Relaxed crystal structures

Co3Ga2Sb2 (Immm), relaxed in r2SCAN:
{"group": "Immm", "cell": {"a": 4.414, "b": 4.084, "c": 11.9}, "sites": [["Co", "2a", 0, 0, 0], ["Co", "4i", 0, 0, 0.2434], ["Ga", "4j", 0.5, 0, 0.3856], ["Sb", "4j", 0.5, 0, 0.1264]]}
